Relaxed crystal structures

Co2TiAl (Fm-3m), relaxed in PBE:
{"group": "Fm-3m", "cell": {"a": 5.832}, "sites": [["Co", "8c", 0.25, 0.25, 0.25], ["Ti", "4a", 0, 0, 0], ["Al", "4b", 0.5, 0.5, 0.5]]}

TiCo2Zn (Fm-3m), relaxed in r2SCAN:
{"group": "Fm-3m", "cell": {"a": 5.802}, "sites": [["Co", "8c", 0.25, 0.25, 0.25], ["Ti", "4a", 0, 0, 0], ["Zn", "4b", 0.5, 0.5, 0.5]]}

MgCo2Ge (Fm-3m), relaxed in r2SCAN:
{"group": "Fm-3m", "cell": {"a": 5.798}, "sites": [["Co", "8c", 0.25, 0.25, 0.25], ["Ge", "4a", 0, 0, 0], ["Mg", "4b", 0.5, 0.5, 0.5]]}

LiTiCo2 (Fm-3m), relaxed in r2SCAN:
{"group": "Fm-3m", "cell": {"a": 5.714}, "sites": [["Co", "8c", 0.25, 0.25, 0.25], ["Ti", "4a", 0, 0, 0], ["Li", "4b", 0.5, 0.5, 0.5]]}

Co2ZnGa (I4/mmm), relaxed in r2SCAN:
{"group": "I4/mmm", "cell": {"a": 3.971, "c": 5.958}, "sites": [["Co", "4d", 0, 0.5, 0.25], ["Zn", "2a", 0, 0, 0], ["Ga", "2b", 0, 0, 0.5]]}

ScCo2Si (Fm-3m), relaxed in r2SCAN:
{"group": "Fm-3m", "cell": {"a": 5.849}, "sites": [["Co", "8c", 0.25, 0.25, 0.25], ["Sc", "4a", 0, 0, 0], ["Si", "4b", 0.5, 0.5, 0.5]]}

TaCo2Be (Fm-3m), relaxed in r2SCAN:
{"group": "Fm-3m", "cell": {"a": 5.737}, "sites": [["Co", "8c", 0.25, 0.25, 0.25], ["Ta", "4a", 0, 0, 0], ["Be", "4b", 0.5, 0.5, 0.5]]}

MgVCo2 (Fm-3m), relaxed in r2SCAN:
{"group": "Fm-3m", "cell": {"a": 5.848}, "sites": [["Co", "8c", 0.25, 0.25, 0.25], ["V", "4a", 0, 0, 0], ["Mg", "4b", 0.5, 0.5, 0.5]]}

VCo2Zn (Fm-3m), relaxed in PBE:
{"group": "Fm-3m", "cell": {"a": 5.733}, "sites": [["Co", "8c", 0.25, 0.25, 0.25], ["V", "4a", 0, 0, 0], ["Zn", "4b", 0.5, 0.5, 0.5]]}
